Relaxed structures: P-4m2 CdZnTe2(100) [zincblende (110)] on Fm-3m SnTe(110)

1 cell of CdZnTe2(100) on 1 of SnTe(110), with [010] along [1-10]; the film is strained by +1.1% and −0.7% in the plane and +0.1% along its normal. The learned potential PET-MAD placed the film on the substrate, for up to three pairs of terminations. DFT then relaxed up to 6 Å on each side of the interface, with the rest of the substrate held and the rest of the film rigid, and the same atoms of each slab alone.

The interface (5 Cd, 10 Sn, 20 Te and 5 Zn atoms), relaxed in r2SCAN+rVV10:
40
Lattice="4.4811 0 0 0 6.3372 0 0 0 56" pbc="T T F"
Te 2.237 6.263 6.603
Sn 2.24 3.332 6.698
Sn 0.003 6.334 8.635
Te 4.478 3.12 8.71
Te 2.24 0 11.087
Sn 2.24 3.169 11.087
Sn 0 0 13.328
Te 0 3.169 13.328
Te 2.24 0 15.569
Sn 2.24 3.169 15.569
Sn 0 0 17.809
Te 0 3.169 17.809
Te 2.24 0 20.05
Sn 2.24 3.169 20.05
Sn 0.001 0.077 22.206
Te 0.001 3.122 22.273
Sn 2.242 3.224 24.594
Te 2.244 6.307 24.552
Sn 0.002 0.092 26.644
Te 0.002 3.076 26.725
Te 2.25 5.915 29.2
Cd 0.009 4.171 29.392
Zn 2.255 0.917 31.449
Te 0.015 2.36 31.484
Cd 0.02 4.117 33.675
Te 2.26 5.809 33.681
Zn 2.264 0.939 35.889
Te 0.022 2.382 35.889
Cd 0.021 4.111 38.106
Te 2.262 5.813 38.107
Zn 2.264 0.939 40.325
Te 0.022 2.382 40.324
Cd 0.021 4.111 42.541
Te 2.262 5.813 42.543
Zn 2.264 0.939 44.761
Te 0.022 2.382 44.76
Te 2.263 5.749 46.918
Cd 0.025 4.025 47.082
Zn 2.257 1.351 48.645
Te 0.019 2.461 49.425

The slab of Fm-3m SnTe(110) alone (10 Sn and 10 Te atoms), relaxed in r2SCAN+rVV10:
20
Lattice="4.4811 0 0 0 6.3372 0 0 0 33.6" pbc="T T F"
Sn 2.24 3.332 6.847
Te 2.237 6.263 6.751
Sn 0.003 6.334 8.784
Te 4.478 3.12 8.858
Te 2.24 0 11.236
Sn 2.24 3.169 11.236
Sn 0 0 13.477
Te 0 3.169 13.477
Te 2.24 0 15.717
Sn 2.24 3.169 15.717
Sn 0 0 17.958
Te 0 3.169 17.958
Te 2.24 0 20.198
Sn 2.24 3.169 20.198
Sn 0.001 6.224 22.317
Te 0 3.22 22.398
Te 2.241 0.037 24.734
Sn 2.242 3.152 24.85
Sn 0 6.152 26.738
Te 0.001 3.234 26.892

The strained slab of P-4m2 CdZnTe2(100) [zincblende (110)] alone (5 Cd, 10 Te and 5 Zn atoms), relaxed in r2SCAN+rVV10:
20
Lattice="4.4811 0 0 0 6.3372 0 0 0 33.6" pbc="T T F"
Te 2.263 6.029 6.639
Cd 0.021 4.603 7.362
Zn 2.268 0.941 8.935
Te 0.026 2.399 9.019
Cd 0.029 4.133 11.245
Te 2.268 5.84 11.194
Zn 2.269 0.941 13.425
Te 0.027 2.384 13.424
Cd 0.026 4.113 15.641
Te 2.267 5.815 15.643
Zn 2.269 0.941 17.861
Te 0.027 2.384 17.86
Cd 0.026 4.113 20.077
Te 2.267 5.815 20.078
Zn 2.269 0.941 22.297
Te 0.027 2.384 22.296
Te 2.267 5.751 24.453
Cd 0.029 4.027 24.617
Zn 2.262 1.353 26.181
Te 0.024 2.463 26.961

The interface (5 Cd, 10 Sn, 20 Te and 5 Zn atoms), relaxed in r2SCAN+rVV10:
40
Lattice="4.4811 0 0 0 6.3372 0 0 0 56" pbc="T T F"
Te 2.237 6.263 6.721
Sn 2.24 3.332 6.817
Te 4.478 3.12 8.828
Sn 0.003 6.334 8.754
Te 2.24 0 11.206
Sn 2.24 3.169 11.206
Sn 0 0 13.446
Te 0 3.169 13.446
Te 2.24 0 15.687
Sn 2.24 3.169 15.687
Sn 0 0 17.927
Te 0 3.169 17.927
Te 2.24 0 20.168
Sn 2.24 3.169 20.168
Sn 0.005 0.079 22.32
Te 4.479 3.125 22.406
Te 2.24 6.316 24.634
Sn 2.241 3.235 24.746
Sn 0.005 0.073 26.717
Te 4.479 3.092 26.911
Te 2.233 5.754 29.129
Zn 4.474 4.253 29.352
Cd 2.226 1.07 31.375
Te 4.467 2.76 31.492
Te 2.223 5.71 33.631
Zn 4.463 4.276 33.666
Cd 2.221 1.087 35.859
Te 4.462 2.789 35.861
Zn 4.464 4.252 38.079
Te 2.222 5.695 38.078
Cd 2.221 1.087 40.295
Te 4.462 2.789 40.297
Zn 4.464 4.252 42.515
Te 2.222 5.695 42.514
Cd 2.221 1.087 44.731
Te 4.462 2.789 44.733
Te 2.217 5.677 46.938
Zn 4.46 4.215 46.996
Cd 2.213 1.547 48.59
Te 4.455 2.973 49.3

The strained slab of P-4m2 CdZnTe2(100) [zincblende (110)] alone (5 Cd, 10 Te and 5 Zn atoms), relaxed in r2SCAN+rVV10:
20
Lattice="4.4811 0 0 0 6.3372 0 0 0 33.6" pbc="T T F"
Te 2.211 5.811 6.636
Zn 4.449 4.708 7.434
Cd 2.218 1.065 8.956
Te 4.455 2.777 9.171
Te 2.215 5.74 11.273
Zn 4.457 4.293 11.352
Cd 2.217 1.097 13.522
Te 4.457 2.799 13.524
Zn 4.46 4.262 15.742
Te 2.218 5.705 15.741
Cd 2.217 1.097 17.958
Te 4.457 2.799 17.96
Zn 4.46 4.262 20.178
Te 2.218 5.705 20.177
Cd 2.217 1.097 22.394
Te 4.457 2.799 22.396
Te 2.212 5.687 24.601
Zn 4.455 4.225 24.66
Cd 2.209 1.556 26.253
Te 4.45 2.983 26.964
